Relaxed structures: I-42m Ag2BaGeS4(001) on Fm-3m SrSe(100)

2 cells of Ag2BaGeS4(001) on 5 of SrSe(100), with [1-10] along [01-3]; the film is strained by +2.6% and +2.6% in the plane and −2.9% along its normal. The learned potential PET-MAD placed the film on the substrate, for up to three pairs of terminations. DFT then relaxed up to 6 Å on each side of the interface, with the rest of the substrate held and the rest of the film rigid, and the same atoms of each slab alone.

The interface (24 Ag, 12 Ba, 12 Ge, 48 S, 30 Se and 30 Sr atoms), relaxed in r2SCAN+rVV10:
156
Lattice="4.4203 8.8405 0 -8.8405 4.4203 0 0 0 53.76" pbc="T T F"
Se 0.001 0.004 6.718
Se -4.42 4.425 6.718
Se 0.001 4.425 6.718
Se -4.42 8.845 6.718
Se 0.001 8.845 6.718
Sr -2.209 2.214 6.8
Sr -6.629 6.634 6.8
Sr -2.209 6.634 6.8
Sr 2.212 6.634 6.8
Sr -2.209 11.054 6.8
Sr -8.835 4.425 9.838
Sr -4.415 4.425 9.838
Sr 0.005 4.425 9.838
Sr -4.415 8.845 9.838
Sr 0.005 8.845 9.838
Se -2.21 2.214 9.863
Se -6.63 6.634 9.863
Se -2.21 6.634 9.863
Se 2.211 6.634 9.863
Se -2.21 11.054 9.863
Se 0 0 12.974
Sr -2.21 2.21 12.974
Se -4.42 4.42 12.974
Se 0 4.42 12.974
Sr -6.63 6.63 12.974
Sr -2.21 6.63 12.974
Sr 2.21 6.63 12.974
Se -4.42 8.841 12.974
Se 0 8.841 12.974
Sr -2.21 11.051 12.974
Sr 0 0 16.099
Se -2.21 2.21 16.099
Sr -4.42 4.42 16.099
Sr 0 4.42 16.099
Se -6.63 6.63 16.099
Se -2.21 6.63 16.099
Se 2.21 6.63 16.099
Sr -4.42 8.841 16.099
Sr 0 8.841 16.099
Se -2.21 11.051 16.099
Sr -2.24 2.197 19.243
Se -4.42 4.412 19.193
Se -0.001 4.379 19.151
Sr -6.617 6.617 19.201
Sr -2.188 6.623 19.165
Se -4.382 8.858 19.213
Sr 2.212 6.613 19.269
Se 4.393 8.839 19.298
Se -0.002 8.852 19.282
Sr -2.211 11.081 19.287
Sr 0.001 4.302 22.168
Se -2.083 6.546 22.152
Se -6.579 6.665 22.237
Sr -4.393 4.57 22.298
Sr -4.309 8.737 22.294
Se -2.369 2.232 22.444
Se 2.182 6.415 22.39
Sr -0.033 8.743 22.435
Sr -0.042 0.106 22.489
Se -2.189 11.218 22.582
Ag -1.953 3.685 24.944
S -2.405 8.898 24.945
Ag -3.957 10.804 24.982
S 3.044 7.991 25.081
S 0.209 2.503 25.26
S -3.78 5.301 25.273
Ge -2.988 7.174 26.247
Ba 1.574 5.181 26.32
Ge -0.639 0.78 26.38
Ba -5.215 2.747 26.36
S -1.229 6.516 27.469
S -4.613 8.042 27.53
S -2.389 1.512 27.576
S -7.85 4.266 27.61
Ag -1.813 4.034 28.137
Ag -4.026 10.562 28.077
Ag -6.241 6.184 28.428
Ag 0.415 8.402 28.385
S 0.673 3.457 28.938
S -4.307 4.497 28.952
S 2.341 6.742 28.975
S -1.553 10.024 28.997
Ba -0.708 0.654 30.21
Ge -5.129 2.865 30.207
Ge 1.501 5.076 30.207
Ba -2.919 7.285 30.21
S -3.465 2.038 31.441
S -6.79 3.696 31.444
S -0.16 5.906 31.444
S -5.675 8.668 31.441
Ag -1.814 3.974 32.151
Ag -6.237 6.185 32.15
Ag 0.394 8.395 32.15
Ag -4.024 10.604 32.151
S 0.119 2.319 32.857
S -3.752 5.621 32.861
S 2.878 7.832 32.861
S -2.091 8.95 32.857
Ge -0.709 0.655 34.09
Ba -5.129 2.864 34.093
Ba 1.502 5.075 34.093
Ge -2.919 7.286 34.09
S -2.37 1.485 35.328
S -7.885 4.248 35.325
S -1.255 6.458 35.325
S -4.58 8.116 35.328
Ag -1.816 3.975 36.034
Ag -6.234 6.184 36.035
Ag 0.396 8.394 36.035
Ag -4.027 10.605 36.034
S 0.668 3.411 36.745
S -4.301 4.529 36.741
S 2.329 6.74 36.741
S -1.542 10.042 36.745
Ba -0.708 0.654 37.977
Ge -5.129 2.865 37.974
Ge 1.501 5.076 37.974
Ba -2.919 7.285 37.977
S -3.465 2.038 39.209
S -6.79 3.696 39.212
S -0.16 5.906 39.212
S -5.675 8.668 39.209
Ag -1.814 3.974 39.919
Ag -6.237 6.185 39.918
Ag 0.394 8.395 39.918
Ag -4.024 10.604 39.919
S 0.119 2.319 40.625
S -3.752 5.621 40.629
S 2.878 7.832 40.629
S -2.091 8.95 40.625
Ge -0.709 0.655 41.858
Ba -5.129 2.864 41.861
Ba 1.502 5.075 41.861
Ge -2.919 7.286 41.858
S -2.379 1.466 43.082
S -7.871 4.269 43.077
S -1.241 6.479 43.077
S -4.589 8.096 43.082
Ag -1.807 3.975 43.821
Ag -6.228 6.183 43.84
Ag 0.402 8.393 43.84
Ag -4.017 10.605 43.821
S -4.229 4.491 44.55
S 2.401 6.701 44.55
S 0.61 3.452 44.565
S -1.6 10.082 44.565
Ba -0.701 0.65 45.649
Ba -2.911 7.28 45.649
Ge -5.121 2.87 45.844
Ge 1.509 5.08 45.844
Ag -6.224 6.191 46.862
Ag 0.406 8.401 46.862
S -3.48 1.884 46.986
S -6.756 3.87 46.987
S -0.126 6.08 46.987
S -5.691 8.514 46.986

The strained slab of I-42m Ag2BaGeS4(001) alone (24 Ag, 12 Ba, 12 Ge and 48 S atoms), relaxed in r2SCAN+rVV10:
96
Lattice="4.4203 8.8405 0 -8.8405 4.4203 0 0 0 35.84" pbc="T T F"
S -0.008 2.44 6.974
S -3.646 5.511 6.968
S 2.984 7.725 6.964
S -2.224 9.07 6.97
Ag -1.825 3.977 7.102
Ag -4.038 10.61 7.096
Ge -0.716 0.655 8.111
Ge -2.927 7.285 8.111
Ba -5.124 2.848 8.307
Ba 1.507 5.062 8.306
S -2.398 1.411 9.407
S -7.859 4.308 9.391
S -1.227 6.523 9.387
S -4.609 8.041 9.409
Ag -1.808 3.986 10.135
Ag -6.233 6.168 10.105
Ag 0.407 8.376 10.109
Ag -4.017 10.602 10.131
S 0.648 3.416 10.876
S -4.271 4.508 10.874
S 2.36 6.719 10.876
S -1.559 10.044 10.877
Ba -0.702 0.644 12.098
Ge -5.123 2.855 12.095
Ge 1.508 5.065 12.095
Ba -2.912 7.274 12.098
S -3.459 2.027 13.33
S -6.784 3.685 13.333
S -0.154 5.895 13.333
S -5.669 8.658 13.33
Ag -1.808 3.963 14.04
Ag -6.231 6.174 14.039
Ag 0.4 8.384 14.039
Ag -4.018 10.594 14.04
S 0.125 2.309 14.746
S -3.746 5.611 14.75
S 2.885 7.821 14.75
S -2.085 8.939 14.746
Ge -0.703 0.645 15.979
Ba -5.122 2.854 15.982
Ba 1.508 5.064 15.982
Ge -2.913 7.275 15.979
S -2.364 1.475 17.217
S -7.879 4.237 17.214
S -1.249 6.447 17.214
S -4.574 8.105 17.217
Ag -1.81 3.964 17.923
Ag -6.228 6.174 17.924
Ag 0.402 8.384 17.924
Ag -4.021 10.595 17.923
S 0.674 3.401 18.634
S -4.295 4.519 18.63
S 2.335 6.729 18.63
S -1.536 10.031 18.634
Ba -0.702 0.644 19.866
Ge -5.123 2.855 19.863
Ge 1.508 5.065 19.863
Ba -2.912 7.274 19.866
S -3.459 2.027 21.098
S -6.784 3.685 21.1
S -0.154 5.895 21.1
S -5.669 8.658 21.098
Ag -1.808 3.963 21.808
Ag -6.231 6.174 21.806
Ag 0.4 8.384 21.806
Ag -4.018 10.594 21.808
S 0.125 2.309 22.514
S -3.746 5.611 22.517
S 2.885 7.821 22.517
S -2.085 8.939 22.514
Ge -0.703 0.645 23.747
Ba -5.122 2.854 23.75
Ba 1.508 5.064 23.75
Ge -2.913 7.275 23.747
S -2.373 1.455 24.971
S -7.865 4.259 24.966
S -1.234 6.469 24.966
S -4.583 8.086 24.971
Ag -1.801 3.964 25.71
Ag -6.222 6.172 25.728
Ag 0.408 8.382 25.728
Ag -4.011 10.595 25.71
S -4.223 4.48 26.439
S 2.407 6.69 26.439
S 0.617 3.441 26.454
S -1.594 10.072 26.454
Ba -0.695 0.639 27.538
Ba -2.905 7.27 27.538
Ge -5.115 2.86 27.733
Ge 1.515 5.07 27.733
Ag -6.218 6.181 28.751
Ag 0.412 8.391 28.751
S -3.474 1.873 28.875
S -6.75 3.859 28.876
S -0.12 6.07 28.876
S -5.684 8.504 28.875
